Relaxed point defects in MgHg2Cd2Te5 (I-4m2)

Each is one defect in a periodic cell, named by the atoms that it adds and removes. Nearby atoms may have rearranged, and its site needn't be the most stable one. Unless it was free, the lattice is the bulk crystal's, which may come from another functional.

One interstitial Rb atom (Cd16Hg16Mg8RbTe40), relaxed in r2SCAN+rVV10 with the lattice free:
81
Lattice="-9.236 -0.0007 -0.0059 -0.001 -9.2093 0.0242 0.018 -0.0859 32.7941" pbc="T T T"
Te -4.581 -6.902 1.537
Te -0.074 -6.903 1.534
Te -4.54 -2.272 1.458
Te -0.117 -2.271 1.45
Cd -6.951 -2.285 2.877
Cd -6.948 -6.905 3.066
Cd -2.326 -6.956 3.275
Cd -2.324 -2.218 3.25
Te -6.962 -4.524 4.579
Te -6.951 -0.051 4.598
Te -2.32 -4.575 4.817
Te -2.325 -9.192 4.994
Hg -9.127 -4.389 6.33
Hg -4.769 -4.382 6.282
Hg -9.01 -0.091 6.474
Hg -4.882 -0.111 6.461
Te -5.018 -6.791 7.945
Te -8.888 -6.791 7.98
Te -4.514 -2.357 8.205
Te -0.128 -2.336 8.232
Hg -2.342 -5.59 8.424
Rb -2.344 -8.916 8.745
Hg -6.933 -2.427 9.548
Hg -6.925 -6.982 10.109
Hg -2.281 -2.412 11.359
Te -6.92 -4.575 11.543
Te -6.91 -0.182 11.521
Te -2.297 -5.062 11.567
Te -2.286 -9.047 12.059
Cd -9.193 -4.774 13.221
Cd -4.64 -4.768 13.216
Cd -9.036 -0.115 13.392
Cd -4.775 -0.113 13.387
Te -9.202 -2.483 14.913
Te -4.629 -2.48 14.912
Te -9.164 -6.984 14.983
Te -4.669 -6.981 14.979
Mg -2.301 -7.015 16.479
Mg -6.916 -2.47 16.517
Mg -2.3 -2.416 16.467
Mg -6.915 -6.984 16.615
Te -2.3 -0.108 18.024
Te -2.3 -4.712 18.053
Te -6.917 -0.139 18.055
Te -6.916 -4.698 18.167
Cd -4.568 -4.708 19.748
Cd -0.032 -4.708 19.749
Cd -4.6 -0.114 19.688
Cd -0.001 -0.113 19.689
Te -4.598 -7.025 21.348
Te -0.006 -7.025 21.35
Te -4.584 -2.393 21.346
Te -0.019 -2.392 21.347
Hg -6.922 -2.401 22.937
Hg -6.921 -7.006 22.97
Hg -2.302 -7.03 23.008
Hg -2.302 -2.379 23.028
Te -6.923 -4.694 24.588
Te -2.303 -4.707 24.621
Te -6.922 -0.1 24.582
Te -2.303 -0.088 24.656
Hg -9.221 -4.69 26.229
Hg -4.625 -4.689 26.227
Hg -9.198 -0.096 26.245
Hg -4.646 -0.096 26.246
Te -9.208 -6.985 27.886
Te -4.64 -6.984 27.886
Te -9.216 -2.397 27.889
Te -4.631 -2.398 27.89
Cd -6.924 -6.974 29.543
Cd -2.309 -6.985 29.46
Cd -6.924 -2.398 29.538
Cd -2.307 -2.388 29.487
Te -2.311 -9.272 31.12
Te -2.309 -4.698 31.121
Te -6.924 -9.282 31.186
Te -6.924 -4.686 31.213
Mg -4.592 -9.263 32.712
Mg -0.027 -9.261 32.707
Mg -4.579 -4.695 32.73
Mg -0.039 -4.696 32.728
